Relaxed point defects in Zr3Pt (Pm-3n)

Each is one defect in a periodic cell, named by the atoms that it adds and removes. Nearby atoms may have rearranged, and its site needn't be the most stable one. Unless it was free, the lattice is the bulk crystal's, which may come from another functional.

One interstitial O atom (OPt16Zr48), relaxed in r2SCAN with the lattice free:
65
Lattice="10.9572 0 0 0 10.9572 0 0 0 10.8414" pbc="T T T"
Pt 0.021 0.018 0.019
Pt 5.485 0.018 0.019
Zr 8.231 1.367 0.121
Zr 8.231 9.626 0.121
Zr 0.005 2.752 1.35
Zr 5.5 2.752 1.35
Zr 0.005 8.241 1.35
Zr 5.5 8.241 1.35
Zr 1.305 0.018 2.559
Zr 4.2 0.018 2.559
Pt 2.753 2.868 2.597
Zr 1.349 5.496 2.562
Zr 4.157 5.496 2.562
Pt 2.753 8.124 2.597
Zr 6.876 5.496 2.685
Zr 9.587 5.496 2.685
Pt 8.231 2.754 2.751
Pt 8.231 8.239 2.751
Zr 6.871 0.018 2.95
Zr 9.592 0.018 2.95
O 2.753 0.018 4.057
Zr 5.53 2.795 4.057
Zr 10.933 2.795 4.057
Zr 5.53 8.197 4.057
Zr 10.933 8.197 4.057
Zr 2.753 4.136 5.164
Zr 2.753 6.857 5.164
Zr 8.231 4.141 5.429
Pt 0.017 5.496 5.363
Pt 5.489 5.496 5.363
Zr 8.231 6.852 5.429
Pt 5.603 0.018 5.517
Pt 10.859 0.018 5.517
Zr 8.231 1.422 5.552
Zr 2.753 1.465 5.555
Zr 2.753 9.527 5.555
Zr 8.231 9.571 5.552
Zr 0.019 2.765 6.764
Zr 5.487 2.765 6.764
Zr 0.019 8.227 6.764
Zr 5.487 8.227 6.764
Zr 1.404 5.496 7.993
Zr 4.102 5.496 7.993
Zr 1.356 0.018 8.144
Zr 4.149 0.018 8.144
Pt 2.753 2.75 8.096
Zr 6.85 5.496 8.124
Zr 9.613 5.496 8.124
Pt 2.753 8.243 8.096
Zr 6.87 0.018 8.219
Zr 9.592 0.018 8.219
Pt 8.231 2.773 8.169
Pt 8.231 8.22 8.169
Zr 5.515 2.78 9.478
Zr 10.948 2.78 9.478
Zr 5.515 8.213 9.478
Zr 10.948 8.213 9.478
Zr 2.753 4.135 10.737
Zr 2.753 6.857 10.737
Zr 2.753 1.414 10.811
Zr 8.231 4.115 10.832
Pt 5.508 5.496 10.787
Pt 10.955 5.496 10.787
Zr 8.231 6.878 10.832
Zr 2.753 9.578 10.811
